Relaxed surfaces of Fe3Zn5 (P4/mmm)

Miller indices refer to the conventional cell with roughly a = 2.9 Å, c = 12.8 Å. A slab's termination, or an adsorbate's site, needn't be the most stable one. Unless it was free, the lattice is the bulk crystal's, which may come from another functional.

A (001) slab (6 Fe and 10 Zn atoms, net moment 16.4 μB), relaxed in r2SCAN:
16
Lattice="2.9321 0 0 0 5.8642 0 0 0 26.4373" pbc="T T F"
Zn 0 0 7.419
Zn 1.466 1.616 8.668
Zn 1.466 4.248 8.668
Zn 0 0 10.391
Zn 0 2.932 10.358
Fe 1.466 1.495 11.873
Fe 1.466 4.37 11.873
Fe 0 0 13.216
Fe 0 2.932 13.222
Fe 1.466 1.437 14.564
Fe 1.466 4.427 14.564
Zn 0 2.932 16.046
Zn 0 0 16.08
Zn 1.466 1.316 17.769
Zn 1.466 4.548 17.769
Zn 0 2.932 19.019

A (001) slab (3 Fe and 5 Zn atoms, net moment 8 μB), relaxed in r2SCAN with the first 4 atoms held:
8
Lattice="2.9321 0 0 0 2.9321 0 0 0 24.7537" pbc="T T F"
Fe 1.466 1.466 10.195
Fe 0 0 11.535
Fe 1.466 1.466 12.875
Zn 0 0 14.352
Zn 1.466 1.466 7.12
Zn 0 0 8.679
Zn 1.466 1.466 16.014
Zn 0 0 17.612

A (001) slab (12 Fe and 20 Zn atoms, net moment 32.6 μB), relaxed in r2SCAN:
32
Lattice="2.9321 0 0 0 11.7285 0 0 0 26.4373" pbc="T T F"
Zn 0 8.882 7.414
Zn 0 11.643 7.414
Zn 1.466 1.757 8.391
Zn 1.466 7.04 8.391
Zn 1.466 4.398 8.605
Zn 1.466 10.262 9.052
Zn 0 2.996 10.238
Zn 0 5.801 10.238
Zn 0 0.256 10.386
Zn 0 8.54 10.386
Fe 1.466 10.262 11.711
Fe 1.466 1.692 11.903
Fe 1.466 4.398 11.897
Fe 1.466 7.105 11.903
Fe 0 8.814 13.076
Fe 0 11.71 13.076
Fe 0 2.95 13.361
Fe 0 5.846 13.361
Fe 1.466 1.24 14.534
Fe 1.466 7.556 14.534
Fe 1.466 10.262 14.54
Fe 1.466 4.398 14.726
Zn 0 2.676 16.051
Zn 0 6.121 16.051
Zn 0 8.86 16.199
Zn 0 11.665 16.199
Zn 1.466 4.398 17.385
Zn 1.466 10.262 17.832
Zn 1.466 1.175 18.046
Zn 1.466 7.621 18.046
Zn 0 3.017 19.024
Zn 0 5.779 19.024
